Relaxed structures from a DFT study of an O vacancy near the interface of amorphous HfO2 on amorphous In3GaZn2O8

They can include metastable forms and reference structures, such as a clean host or a free molecule. Learned potentials proposed many of the starting structures, and made any amorphous part.

A periodic cell (Ga10Hf40In30O159Zn20), relaxed in HSE06:
259
Lattice="11 0 0 0 11 0 0 0 26.6804" pbc="T T T"
O 4.273 5.755 0.329
In 1.707 9.229 0.278
O 5.037 0.064 0.552
O 3.455 8.258 0.73
Ga 0.799 4.069 0.784
In 9.637 1.803 0.966
O 10.509 5.414 0.998
Zn 5.118 1.943 1.142
O 0.373 7.799 1.159
O 7.001 5.295 1.412
Zn 6.867 7.34 1.395
O 8.822 7.359 1.509
O 7.441 9.688 1.477
In 1.929 0.922 1.919
O 0.59 2.538 1.882
In 9.599 9.354 1.87
In 4.888 9.488 1.92
O 0.707 10.204 1.92
O 1.846 4.982 2.119
In 3.638 6.471 2.134
Zn 7.244 0.407 2.356
O 3.564 2.138 2.436
In 8.847 5.344 2.413
Ga 0.654 6.45 2.449
O 9.264 0.388 2.518
O 6.44 2.258 2.605
O 9.179 3.221 2.741
Zn 6.117 4.179 2.731
O 5.366 7.592 2.767
O 3.154 10.391 2.904
Zn 3.022 3.761 3.332
O 2.09 7.306 3.271
O 4.543 5.002 3.477
O 5.812 10.629 3.565
O 10.364 6.098 3.744
In 1.581 9.232 3.664
Zn 4.295 0.828 3.789
In 10.979 3.342 3.925
Zn 7.824 2.425 4.024
O 10.327 9.125 3.993
O 7.527 5.176 4.083
O 0.696 1.319 4.267
In 10.016 0.142 4.576
In 5.813 6.518 4.638
O 7.422 7.973 4.807
O 1.849 3.757 4.919
O 8.062 0.633 4.974
In 9.518 7.542 5.153
In 6.712 9.818 5.281
O 3.563 1.323 5.456
O 9.8 3.71 5.589
O 3.9 6.79 5.695
O 1.948 9.042 5.67
O 7.068 2.996 5.774
Ga 8.033 4.603 5.843
In 1.633 1.602 6.139
In 2.625 5.216 6.236
O 4.807 9.626 6.301
O 6.325 5.478 6.37
O 10.818 0.139 6.55
Ga 3.463 8.353 6.506
Ga 4.235 0.311 6.848
Zn 5.501 3.517 6.894
In 7.604 1.339 7
Zn 1.06 9.726 7.153
O 7.498 10.263 7.177
O 5.532 1.461 7.42
O 1.003 5.571 7.413
O 3.812 4.155 7.5
O 8.773 5.256 7.467
In 10.555 4.015 7.636
Ga 9.17 7.069 7.737
O 2.652 0.162 7.755
O 0.926 2.384 7.926
O 9.1 2.292 8.04
Zn 6.449 6.007 8.18
O 2.827 8.151 8.24
In 10.319 0.598 8.56
O 7.581 7.541 8.686
O 6.331 4.035 8.813
Zn 1.469 6.75 8.946
O 0.563 9.859 8.987
In 7.058 9.623 9.075
O 10.387 7.066 9.156
Zn 5.417 1.297 9.419
Zn 2.092 2.016 9.427
In 4.324 4.451 9.537
In 2.746 9.822 9.572
O 5 10.361 9.586
O 7.303 1.203 9.667
In 8.049 3.344 9.71
O 9.068 10.045 9.706
O 10.056 4.241 9.763
O 5.286 6.408 9.81
O 3.991 2.444 9.895
O 2.67 5.637 10.201
Ga 10.517 8.788 10.221
O 10.434 1.23 10.505
O 2.344 0.482 10.74
Ga 9.809 5.915 10.7
O 1.297 7.954 10.702
In 7.015 7.036 10.965
O 8.024 5.261 11.13
In 3.778 7.151 11.12
O 6.668 9.058 11.136
In 8.533 0.573 11.226
O 1.637 2.967 11.194
O 9.187 7.653 11.275
O 3.58 9.124 11.532
In 10.597 3.044 11.603
Ga 5.19 10.105 11.567
O 8.497 2.698 11.73
Zn 0.757 0.382 11.816
In 3.589 1.924 11.939
O 4.04 4.071 12.097
In 2.024 4.794 12.078
O 10.866 5.238 12.127
O 10.815 9.681 12.059
O 5.449 0.876 12.209
O 5.416 6.747 12.528
In 1.316 8.304 12.762
Zn 8.032 4.215 12.872
In 9.128 8.786 13.046
O 8.073 10.694 13.006
O 10.828 1.506 13.143
O 2.614 6.587 13.133
Ga 4.968 5.101 13.265
O 2.636 1.011 13.563
O 5.217 9.85 13.651
O 6.387 4.096 13.785
O 10.693 7.484 13.836
O 1.219 3.927 13.919
Zn 5.878 8.036 13.983
O 7.74 7.734 14.069
Hf 6.373 0.419 14.211
Hf 10.959 5.571 14.342
Zn 3.377 10.366 14.332
O 9.198 4.569 14.385
O 2.244 8.766 14.615
Zn 9.8 0.723 14.695
Hf 1.195 2.03 14.673
O 4.318 5.31 14.999
O 5.216 1.926 15.084
Hf 3.124 7.007 15.334
O 8.082 0.458 15.381
O 0.504 10.952 15.384
Zn 8.286 6.74 15.57
O 10.451 2.439 15.655
O 4.891 7.985 15.668
Hf 5.824 3.906 15.764
O 1.475 5.91 15.784
O 2.464 2.384 16.221
O 9.999 5.951 16.22
O 5.867 10.77 16.175
O 3.126 10.716 16.288
O 7.485 2.814 16.375
Hf 9.258 3.866 16.419
O 6.949 5.463 16.373
Hf 1.374 9.744 16.686
Hf 4.344 1.222 16.842
O 7.638 7.952 17.06
O 2.452 7.832 17.221
Hf 5.806 8.943 17.205
Hf 7.785 0.928 17.314
O 4.669 3.393 17.33
O 10.784 8.295 17.378
O 0.136 4.127 17.582
Hf 0.639 6.419 17.613
O 9.467 10.701 17.669
Hf 2.015 3.326 17.902
O 9.243 2.098 18.235
O 8.64 4.676 18.196
O 5.943 1.279 18.32
Hf 7.084 6.031 18.344
Hf 9.04 8.823 18.349
O 5.309 7.406 18.436
O 4.498 9.909 18.533
O 7.217 10.037 18.524
O 1.286 10.69 18.473
O 3.362 1.901 18.675
O 2.176 5.198 18.691
O 0.894 2.155 19.117
Hf 10.484 0.587 19.229
O 5.981 4.815 19.315
Hf 5.242 3.005 19.449
Hf 10.049 3.703 19.426
Hf 3.647 8.173 19.442
O 10.691 5.908 19.49
O 8.34 7.206 19.499
O 1.536 7.757 19.769
O 10.024 9.507 19.995
Hf 5.893 10.713 20.037
Hf 2.493 0.703 20.098
O 6.826 2.447 20.511
Hf 1.532 5.806 20.623
O 3.639 6.553 20.649
O 4.51 1.048 20.73
O 9.828 1.97 20.695
O 8.701 4.522 20.712
O 2.715 9.752 20.769
O 5.054 9.04 20.92
O 0.629 0.214 21.002
O 0.476 4.02 21.025
Hf 9.3 6.359 21.139
O 4.306 3.699 21.153
Hf 0.708 9.1 21.202
O 7.308 10.63 21.399
O 2.292 1.952 21.721
O 0.107 7.003 21.873
Hf 7.49 3.5 21.999
Hf 0.306 2.173 22.083
O 8.045 7.615 22.112
Hf 4.388 5.507 22.239
O 6.406 5.214 22.408
O 2.25 5.654 22.524
Hf 3.894 9.166 22.633
Hf 4.147 2.167 22.663
Hf 8.205 9.526 22.687
O 1.96 8.581 22.84
O 10.223 9.413 22.805
O 4.193 0.066 23.142
O 8.863 5.364 23.061
O 6.188 2.365 23.249
O 8.893 2.622 23.273
O 4.784 7.384 23.276
O 4.026 4.064 23.635
O 0.588 0.702 23.723
O 0.415 3.272 23.821
Hf 7.269 6.584 23.816
Hf 1.337 6.872 23.822
O 7.281 8.641 24.287
O 8.618 10.919 24.257
O 3.198 1.86 24.585
Hf 9.7 4.239 24.563
Hf 7.529 1.709 24.671
Hf 10.515 10.261 24.699
O 6.141 0.196 24.95
O 10.945 5.914 24.936
O 3.766 9.226 24.865
O 5.761 5.83 25.035
O 2.806 6.323 25.026
Hf 4.132 0.15 25.295
Hf 1.15 1.93 25.262
O 0.59 8.512 25.254
O 8.007 3.525 25.456
O 8.444 6.237 25.465
Hf 3.828 4.321 25.606
Hf 4.474 7.395 25.605
Hf 7.312 9.911 26.095
O 10.843 0.593 26.191
O 10.566 3.151 26.216
O 9.306 9.164 26.215
O 5.254 3.15 26.348
O 2.135 3.54 26.304
Zn 6.71 4.638 26.334
Hf 10.02 7.134 26.373
O 2.366 0.283 26.504
O 7.954 0.982 26.629
O 6.013 8.342 26.594

A periodic cell (Ga20Hf80In60O319Zn40, charge +2), relaxed in HSE06:
519
Lattice="11 11 0 -11 11 0 0 0 26.6804" pbc="T T T"
O 5.23 14.374 0.029
O 4.313 5.716 0.327
In 1.748 9.221 0.256
O 4.335 16.889 0.327
In 1.673 20.279 0.309
O 5.055 10.952 0.507
O -5.986 11.131 0.596
O 3.489 8.245 0.743
O -7.561 8.342 0.734
Ga 0.826 15.068 0.727
Ga 0.815 4.064 0.772
O -0.494 5.387 0.921
O -0.524 16.439 0.863
In -1.364 1.793 0.971
In -1.311 12.806 0.968
O 0.482 7.736 1.122
Zn 5.05 12.776 1.093
Zn -5.934 13.018 1.159
O 0.263 18.825 1.182
O -3.967 5.395 1.409
Zn -4.081 7.47 1.435
O -3.988 16.34 1.375
Zn 6.909 7.418 1.534
O -3.553 9.682 1.456
O 7.427 9.672 1.481
O -2.102 7.385 1.593
In -1.388 9.419 1.808
O 0.564 2.585 1.913
O 0.701 10.195 1.884
In 1.894 11.932 1.905
O 0.596 13.576 1.878
O 1.908 16.066 1.925
In -1.393 20.358 1.858
In 4.846 9.494 1.984
In -6.164 9.569 1.963
In -9.107 11.962 1.985
O 0.696 21.22 1.967
O 1.923 5.006 2.055
In 3.661 6.477 2.109
Zn 5.766 15.098 2.053
In 3.645 17.566 2.119
Zn -3.787 11.477 2.217
O -2.253 18.408 2.244
In -2.129 5.296 2.335
Zn 7.236 11.404 2.349
In -2.13 16.201 2.273
Ga 0.754 6.441 2.427
O 3.54 13.128 2.423
O -7.466 13.198 2.447
Ga 0.677 17.426 2.392
O -1.767 11.413 2.5
O 9.262 11.375 2.497
O 6.427 13.259 2.455
O -4.567 13.369 2.578
Zn -4.902 15.279 2.721
O -1.855 3.241 2.757
O 5.331 7.611 2.813
O -5.632 7.673 2.753
O -1.811 14.189 2.845
O 3.1 10.4 2.929
O -7.89 10.434 2.978
Zn 3.025 14.819 3.239
O 2.058 18.328 3.242
O 4.621 16.024 3.331
Zn 3.016 3.801 3.384
O 2.142 7.307 3.353
O -5.189 10.75 3.525
O 4.545 5.062 3.556
O 5.758 10.691 3.566
O -0.523 16.785 3.648
O -0.477 5.912 3.673
In 1.534 9.223 3.683
In 1.53 20.23 3.709
Zn 4.208 11.848 3.837
Zn -6.725 11.898 3.799
O -0.707 9.115 3.902
Zn 7.683 13.517 3.901
In -0.059 3.47 3.973
Zn -3.264 13.437 4.052
In -0.034 14.473 4.065
O -3.424 16.358 4.054
O -0.719 20.099 4.067
O -3.058 5.675 4.246
O 0.622 1.401 4.292
O 0.597 12.391 4.359
In -1.062 11.15 4.534
In -1.874 18.332 4.478
In -5.163 6.549 4.577
In 9.966 11.16 4.563
In 5.768 6.567 4.697
In -1.741 7.409 4.675
O 1.866 15.016 4.749
O -3.696 8.127 4.808
O 1.846 3.868 4.948
O 7.238 8.091 4.905
O 8.016 11.744 4.875
O -2.979 11.708 5
In -4.342 9.957 5.302
In 6.651 9.964 5.333
O -7.503 12.448 5.425
O 3.465 12.358 5.489
O 7.069 14.166 5.635
O 3.928 17.855 5.644
O -1.177 3.754 5.682
O 1.852 9.295 5.746
O 1.904 20.008 5.699
O -3.845 14.129 5.822
O -1.186 14.821 5.798
Ga -2.907 15.77 5.785
Ga -2.885 4.707 5.862
O 4.017 6.946 6.008
In 1.565 1.641 6.152
In 1.53 12.128 6.242
In 2.655 16.273 6.171
In 2.613 5.301 6.278
O -4.651 5.553 6.34
O -6.256 9.718 6.258
O 4.764 9.788 6.359
O -1.972 17.339 6.383
Ga -7.535 8.393 6.497
O -4.618 16.533 6.478
O -1.079 7.938 6.556
Ga 3.353 8.592 6.581
O -0.348 11.039 6.556
O 10.748 11.167 6.558
Ga -6.804 11.413 6.784
Zn 5.527 14.657 6.847
Ga 4.27 11.495 6.909
In 7.643 12.529 6.862
Zn 0.323 9.184 6.995
In -3.38 12.395 7.04
Zn -5.408 14.611 7.016
O 7.543 10.483 7.143
Zn 0.99 20.751 7.12
O -3.538 10.317 7.195
O -5.473 12.504 7.328
O 5.594 12.634 7.396
O 3.938 4.447 7.549
O -2.201 5.383 7.48
O 1.022 5.612 7.486
O 3.84 15.26 7.48
O 1.105 16.588 7.48
In -0.449 4.093 7.709
O -8.4 11.22 7.659
In -0.239 14.994 7.666
Zn 5.456 6.588 7.805
O 2.746 11.309 7.893
O 0.881 13.246 7.923
O 0.866 2.414 7.95
Ga -1.847 7.122 7.969
Ga -2.524 17.903 8.03
O -1.946 2.391 8.06
O -1.912 13.38 8.126
Zn -4.556 6.079 8.161
O 2.886 8.144 8.312
O -8.133 8.198 8.259
O 6.944 7.888 8.363
In 10.243 11.669 8.544
In -0.675 11.56 8.593
O -3.449 7.615 8.765
O 6.366 15.087 8.791
O 0.54 9.77 8.879
Zn 1.62 17.758 8.925
O -1.014 18.398 8.941
Zn 1.476 6.76 9.027
In 6.975 9.879 9.034
O -4.888 14.514 9.032
O 0.63 20.921 8.984
In -3.967 9.769 9.129
O -0.59 7.043 9.323
O -3.094 16.647 9.31
Zn 5.445 12.412 9.415
Zn -5.544 12.513 9.377
Zn 2.161 12.946 9.365
Zn 1.932 2.042 9.509
In -8.173 9.985 9.451
In -2.926 14.593 9.549
In 4.349 15.483 9.514
In 4.249 4.395 9.648
In 2.674 9.843 9.55
O -6.109 10.492 9.636
O 4.979 10.491 9.594
O -3.726 11.918 9.616
O 5.08 6.385 9.728
O 9.027 10.099 9.677
O 7.303 12.228 9.729
O -0.766 15.451 9.686
In -2.965 3.381 9.767
O -0.955 4.256 9.827
O -5.66 6.407 9.818
O -1.887 10.017 9.767
O -7.183 13.393 9.882
O 3.997 13.494 9.899
Ga -0.53 19.887 9.996
O 2.746 16.69 10.232
O 2.575 5.622 10.291
Ga -0.462 8.819 10.29
O -0.606 1.254 10.502
O -0.597 12.265 10.518
In 6.897 7.029 10.609
Ga -0.822 17.166 10.569
O 0.716 18.431 10.662
Ga -1.191 5.921 10.811
O 1.316 8.027 10.77
O -8.752 11.47 10.778
O 2.297 11.481 10.751
In -3.939 7.086 10.964
O -4.496 9.056 11.113
O 6.681 9.071 11.088
O 1.662 13.982 11.144
O -2.982 5.275 11.18
In -7.082 7.14 11.168
In 3.693 7.17 11.157
In -2.48 11.638 11.21
O 1.586 2.972 11.282
In 8.512 11.59 11.283
O -1.842 7.682 11.373
O -7.655 9.062 11.443
O -2.185 18.136 11.438
O 3.6 9.152 11.508
Ga 5.202 10.119 11.543
O -2.54 13.945 11.527
In -0.375 14.113 11.504
Ga -5.941 10.138 11.561
In -0.436 3.04 11.678
O -2.521 2.712 11.788
Zn -10.344 11.309 11.803
Zn 0.751 11.443 11.892
In -7.484 12.899 11.942
In 3.579 12.92 11.932
O -0.258 20.537 11.879
O 4.038 4.062 12.075
O -0.186 9.727 12.127
O 4.046 15.058 12.128
In 2.044 15.788 12.072
O -0.147 16.175 12.139
In 2.009 4.786 12.172
O -0.147 5.246 12.212
O -5.616 11.897 12.242
O 5.441 11.884 12.238
O 5.471 6.694 12.419
O -5.524 6.723 12.573
In 1.275 19.227 12.656
In 1.293 8.334 12.832
Zn -2.988 4.235 12.92
In -1.982 19.636 12.904
O 8.095 10.641 13.022
O -2.98 10.767 12.976
O -0.205 1.428 13.15
In -1.875 8.853 13.109
O -0.269 12.605 13.132
Zn -2.919 14.85 13.113
O 2.628 17.599 13.073
Ga 4.998 5.09 13.227
O 2.628 6.612 13.17
Ga 4.969 16.08 13.299
O 2.562 11.985 13.524
O -5.889 9.823 13.583
O 5.199 9.831 13.637
O -8.394 12.014 13.598
O -4.622 15.048 13.783
O 6.377 15.074 13.831
O -0.344 18.438 13.752
O -0.321 7.504 13.891
Zn 5.868 8.004 13.9
O 1.244 14.925 13.928
O 1.178 3.916 13.98
Zn -5.138 8.055 14
O -3.268 7.865 14.172
O 7.714 7.869 14.228
Hf -4.697 11.389 14.204
Hf 6.357 11.391 14.221
Zn -7.711 10.343 14.333
Zn 3.375 10.37 14.313
Hf -0.054 16.546 14.322
O -1.834 4.614 14.431
Hf -0.055 5.591 14.405
O -1.795 15.506 14.433
O 2.181 19.739 14.545
Hf 1.148 1.995 14.705
O 2.239 8.763 14.665
Zn 9.767 11.644 14.695
Zn -1.23 11.74 14.716
Hf 1.169 13.044 14.668
O 4.339 5.299 14.959
O 4.297 16.315 15.014
O -5.79 12.919 15.107
O 5.208 12.911 15.105
O 0.468 10.928 15.342
Hf 3.094 18.025 15.311
Hf 3.147 7 15.351
O -10.517 10.941 15.407
O -2.965 11.464 15.373
O 8.051 11.467 15.397
O -0.611 2.418 15.644
Zn -2.72 6.739 15.584
O 4.91 7.958 15.636
Zn -2.713 17.752 15.605
O -6.137 7.985 15.674
O -0.552 13.416 15.689
O 1.454 16.906 15.742
O 1.486 5.923 15.822
Hf -5.197 14.903 15.79
Hf 5.802 14.901 15.799
O -5.196 10.72 16.135
O 5.835 10.739 16.168
O -8.559 13.348 16.232
O 2.444 13.362 16.212
O -1.009 16.936 16.212
O -1.004 5.959 16.271
O -7.909 10.679 16.298
O 3.104 10.72 16.263
Hf -1.762 3.859 16.44
O -4.056 5.459 16.389
O -3.517 13.821 16.385
O 7.46 13.819 16.419
O -4.051 16.444 16.392
Hf -1.731 14.856 16.474
Hf -9.663 9.722 16.716
Hf 1.358 9.745 16.656
Hf -6.691 12.19 16.835
Hf 4.339 12.19 16.845
O -3.371 7.938 17.089
O 7.637 7.912 17.119
Hf -5.2 8.929 17.206
Hf 5.815 8.916 17.182
O 2.394 18.821 17.168
O 2.497 7.839 17.266
Hf -3.21 11.939 17.312
Hf 7.79 11.927 17.329
O -6.369 14.407 17.335
O 4.611 14.392 17.345
O -0.204 8.3 17.38
O -0.238 19.272 17.399
O 0.137 4.107 17.586
O 0.16 15.129 17.587
Hf 0.641 17.401 17.587
Hf 0.646 6.426 17.651
O -1.525 10.706 17.657
O 9.473 10.688 17.689
Hf 2.015 3.317 17.907
Hf 2.056 14.318 17.893
O -1.751 2.088 18.246
O -2.364 4.663 18.224
O -1.746 13.108 18.231
O -2.342 15.681 18.235
Hf -1.959 8.828 18.344
O -5.065 12.276 18.29
O 5.946 12.272 18.319
Hf -3.91 6.026 18.356
O 5.296 7.379 18.413
Hf -3.911 17.027 18.361
Hf -1.966 19.812 18.378
O -5.691 7.401 18.452
O -6.492 9.906 18.544
O 4.498 9.893 18.508
O 7.217 10.027 18.509
O -3.778 10.053 18.507
O -9.721 10.668 18.501
O 1.293 10.688 18.454
O 2.181 5.185 18.708
O -7.639 12.883 18.672
O 3.369 12.873 18.678
O 2.196 16.203 18.677
O 0.9 2.144 19.132
O 0.912 13.156 19.115
Hf -0.518 0.579 19.245
Hf -0.495 11.584 19.213
O -5.008 15.798 19.333
O 5.976 15.799 19.304
Hf -0.945 3.69 19.435
Hf 3.612 8.146 19.362
Hf -5.766 13.994 19.435
Hf -0.908 14.697 19.441
O -0.309 5.879 19.505
O -2.641 7.205 19.504
Hf -7.301 8.177 19.501
Hf 5.248 13.988 19.456
O -0.278 16.905 19.501
O -2.648 18.185 19.53
O 1.5 7.723 19.735
O 1.589 18.765 19.792
O -0.972 9.512 19.991
Hf -5.091 10.736 20.026
Hf 5.901 10.681 20.026
O -0.973 20.491 20.023
Hf -8.508 11.704 20.106
Hf 2.518 11.67 20.089
O -4.177 13.41 20.495
O 6.842 13.452 20.514
Hf 1.536 5.787 20.634
O 3.627 6.575 20.648
Hf 1.572 16.799 20.602
O -1.173 1.962 20.705
O -2.28 4.517 20.737
O 2.726 9.707 20.727
O -6.488 12.049 20.728
O 4.536 12.032 20.727
O -1.143 12.956 20.695
O 3.681 17.532 20.673
O -8.265 9.769 20.802
O -2.246 15.497 20.756
O 5.081 9.02 20.891
O -5.923 9.052 20.935
O 0.484 4.004 21.043
O -10.371 11.209 21.02
O 0.659 11.197 20.99
O 0.526 15.005 21.022
Hf -1.685 6.355 21.137
O -6.694 14.689 21.137
Hf 0.719 9.08 21.184
O 4.34 14.684 21.187
Hf -1.67 17.347 21.151
Hf 0.726 20.097 21.204
O -3.676 10.639 21.387
O 7.335 10.625 21.376
O -8.704 12.941 21.736
O 2.336 12.923 21.717
O 0.12 6.995 21.877
O 0.148 17.99 21.876
Hf -3.517 14.473 21.976
Hf 7.505 14.489 22
Hf 0.306 2.163 22.092
O -2.936 7.626 22.106
Hf 0.358 13.15 22.055
O -2.937 18.605 22.113
Hf 4.413 5.499 22.206
Hf 4.419 16.485 22.27
O -4.563 5.222 22.402
O -4.571 16.199 22.384
O 2.272 5.641 22.527
O 2.286 16.61 22.519
Hf 3.925 9.109 22.582
Hf -7.089 9.204 22.646
Hf -2.77 9.541 22.67
Hf 8.22 9.516 22.666
Hf 4.185 13.138 22.669
Hf -6.85 13.167 22.66
O 1.979 8.562 22.815
O -0.758 9.423 22.797
O -0.76 20.385 22.816
O 1.982 19.589 22.851
O -2.116 5.376 23.089
O 4.226 11.004 23.114
O -2.125 16.381 23.1
O -6.77 11.094 23.164
O -2.061 2.611 23.264
O -6.22 7.415 23.29
O 4.828 7.352 23.257
O 6.224 13.347 23.265
O -4.8 13.36 23.259
O -2.117 13.62 23.283
O 4.045 4.063 23.615
O 0.591 0.677 23.744
O 0.632 11.678 23.714
O 4.084 15.038 23.691
O 0.447 3.257 23.833
Hf -3.701 6.6 23.798
Hf 1.372 6.866 23.818
O 0.437 14.236 23.8
Hf -3.725 17.59 23.809
Hf 1.402 17.86 23.77
O -3.684 8.652 24.273
O 7.265 8.656 24.264
O -2.37 10.926 24.275
O 8.638 10.892 24.254
Hf -1.257 4.212 24.55
Hf -1.273 15.187 24.52
O 3.246 12.798 24.571
O -7.796 12.874 24.595
Hf -0.459 10.261 24.686
Hf -3.474 12.727 24.695
Hf 7.581 12.681 24.663
Hf -0.48 21.242 24.697
O -0.02 16.902 24.84
O -0.048 5.918 24.913
O 3.77 9.158 24.85
O -7.245 9.272 24.873
O 5.785 5.803 25.012
O -5.232 5.851 25
O 2.832 6.297 25.035
O -4.845 11.201 24.988
O 6.151 11.21 24.952
O 2.838 17.314 25.034
O 0.612 8.509 25.244
Hf 4.142 11.073 25.244
Hf 1.203 12.91 25.242
Hf 1.162 1.895 25.286
Hf -6.857 11.184 25.327
O 0.604 19.485 25.264
O -2.982 3.516 25.44
O -2.564 6.261 25.504
O -2.953 14.537 25.483
O -2.539 17.339 25.502
Hf 3.822 4.302 25.579
Hf 4.518 7.36 25.615
Hf -6.501 7.458 25.588
Hf 3.866 15.417 25.647
Hf -3.653 9.901 26.065
Hf 7.296 9.878 26.096
O -0.149 0.536 26.216
O -0.428 3.102 26.208
O -1.654 9.159 26.228
O -0.122 11.594 26.184
O -0.396 14.144 26.195
O 2.174 14.544 26.243
Hf -0.865 18.104 26.233
O 2.137 3.523 26.299
Zn -4.117 4.82 26.263
O -5.727 14.133 26.303
Zn -4.303 15.634 26.319
O -1.709 20.096 26.261
Hf -0.927 7.121 26.374
O -8.638 11.321 26.538
O 2.402 11.268 26.5
O 6.076 8.26 26.6
O -4.96 8.366 26.555
O 7.972 11.959 26.615
O -3.028 11.993 26.668
